Relaxed surfaces of AgIrDy2 (Fm-3m)

Miller indices refer to the conventional cell with roughly a = 7.0 Å. A slab's termination, or an adsorbate's site, needn't be the most stable one. Unless it was free, the lattice is the bulk crystal's, which may come from another functional.

A (110) slab (6 Ag, 12 Dy and 6 Ir atoms), relaxed in r2SCAN:
24
Lattice="4.9298 0 0 0 6.9718 0 0 0 27.6644" pbc="T T F"
Dy 2.465 1.795 7.638
Dy 2.465 5.177 7.638
Ag 0 0 7.691
Ir 0 3.486 8.034
Ir 2.465 0 10.009
Ag 2.465 3.486 10.087
Dy 0 1.726 10.152
Dy 0 5.245 10.152
Dy 2.465 1.736 12.571
Dy 2.465 5.236 12.571
Ag 0 0 12.68
Ir 0 3.486 12.663
Ir 2.465 0 15.001
Ag 2.465 3.486 14.985
Dy 0 1.75 15.093
Dy 0 5.221 15.093
Dy 2.465 1.759 17.512
Dy 2.465 5.212 17.512
Ag 0 0 17.578
Ir 0 3.486 17.656
Ir 2.465 0 19.63
Dy 0 1.691 20.027
Ag 2.465 3.486 19.974
Dy 0 5.281 20.027

A (111) slab (8 Ag, 16 Dy and 8 Ir atoms), relaxed in r2SCAN:
32
Lattice="4.9298 0 0 0 8.5386 0 0 0 31.4406" pbc="T T F"
Ag 0 0.042 7.811
Dy 2.465 7.001 8.641
Dy 0 2.957 8.689
Ir 2.465 1.462 9.807
Ir 0 5.677 9.842
Dy 0 0.014 10.655
Dy 2.465 4.264 10.695
Ag 0 2.848 11.649
Ag 2.465 7.119 11.604
Dy 2.465 1.423 12.68
Dy 0 5.704 12.723
Ir 0 0.011 13.731
Ir 2.465 4.272 13.732
Dy 0 2.845 14.712
Dy 2.465 7.121 14.703
Ag 2.465 1.421 15.701
Ag 0 5.694 15.739
Dy 2.465 4.27 16.729
Dy 0 8.533 16.738
Ir 0 2.843 17.709
Ir 2.465 7.105 17.709
Dy 2.465 1.411 18.717
Dy 0 5.693 18.76
Ag 2.465 4.268 19.792
Ag 0 8.535 19.837
Dy 0 2.851 20.745
Dy 2.465 7.102 20.786
Ir 2.465 1.439 21.599
Ir 0 5.653 21.634
Dy 0 0.114 22.8
Dy 2.465 4.159 22.752
Ag 2.465 7.074 23.63

A (331) slab (14 Ag, 28 Dy and 14 Ir atoms), relaxed in r2SCAN:
56
Lattice="9.8596 0 0 2.4649 10.7442 0 0 0 26.536" pbc="T T F"
Ag 2.47 10.308 7.586
Dy 5.197 9.356 8.244
Dy 9.603 9.36 8.249
Dy 4.91 5.86 8.739
Dy 9.872 5.862 8.741
Ir 2.453 7.601 8.797
Ir 7.394 7.593 8.862
Ag 2.46 3.962 9.187
Ag 7.39 4.006 9.227
Dy 9.838 2.134 9.464
Dy 4.94 2.129 9.561
Ir 2.512 0.536 10.308
Ir 7.356 0.549 10.311
Dy 2.468 9.663 10.545
Dy 7.398 9.637 10.743
Ag 4.906 7.949 10.828
Ag 9.888 7.962 10.825
Dy 2.461 6.203 11.185
Dy 7.396 6.184 11.244
Ir 4.929 4.481 11.468
Ir 9.858 4.47 11.464
Dy 2.463 2.858 11.954
Dy 7.395 2.868 11.995
Ag 9.861 1.263 12.371
Ag 4.927 1.296 12.475
Dy 4.918 10.232 12.98
Dy 9.874 10.233 12.985
Ir 2.465 8.499 13.204
Ir 7.395 8.466 13.333
Dy 4.942 6.733 13.556
Dy 9.845 6.731 13.551
Ag 2.467 4.924 14.061
Ag 7.393 4.957 14.165
Dy 9.859 3.352 14.541
Dy 4.932 3.362 14.582
Ir 2.466 1.739 15.068
Ir 7.396 1.75 15.072
Dy 9.858 0.036 15.292
Dy 4.933 0.017 15.351
Ag 4.953 9.015 15.708
Ag 9.831 9.003 15.711
Dy 2.462 7.327 15.793
Dy 7.392 7.302 15.991
Ir 4.883 5.684 16.228
Ir 9.899 5.671 16.225
Dy 2.454 4.091 16.975
Dy 7.416 4.086 17.072
Ag 9.864 2.214 17.309
Ag 4.935 2.258 17.349
Ir 2.466 9.372 17.674
Ir 7.406 9.364 17.739
Dy 2.485 0.36 17.797
Dy 7.382 0.358 17.795
Dy 4.662 7.608 18.292
Dy 10.116 7.605 18.287
Ag 7.39 6.657 18.95

A (211) slab (8 Ag, 16 Dy and 8 Ir atoms), relaxed in r2SCAN:
32
Lattice="4.9298 0 0 0 12.0754 0 0 0 25.3017" pbc="T T F"
Ag 2.465 11.955 7.583
Dy 2.465 3 7.716
Dy 2.465 8.774 7.726
Ir 2.465 5.897 8.146
Dy 0 11.177 8.983
Dy 0 5.126 9.078
Ag 0 8.191 9.137
Ir 0 2.143 9.229
Ir 2.465 10.018 10.415
Dy 2.465 0.986 10.458
Ag 2.465 3.954 10.492
Dy 2.465 7.012 10.633
Ag 0 12.051 11.834
Dy 0 3.042 11.915
Dy 0 9.075 11.935
Ir 0 6.069 12.028
Ir 2.465 1.981 13.274
Dy 2.465 5.009 13.387
Dy 2.465 11.05 13.367
Ag 2.465 8.075 13.467
Dy 0 1.038 14.668
Ag 0 4.097 14.81
Dy 0 7.065 14.843
Ir 0 10.108 14.887
Ir 2.465 5.908 16.073
Dy 2.465 2.925 16.224
Ag 2.465 11.935 16.164
Dy 2.465 8.949 16.319
Ir 0 2.153 17.156
Dy 0 5.051 17.586
Dy 0 11.352 17.576
Ag 0 8.17 17.719
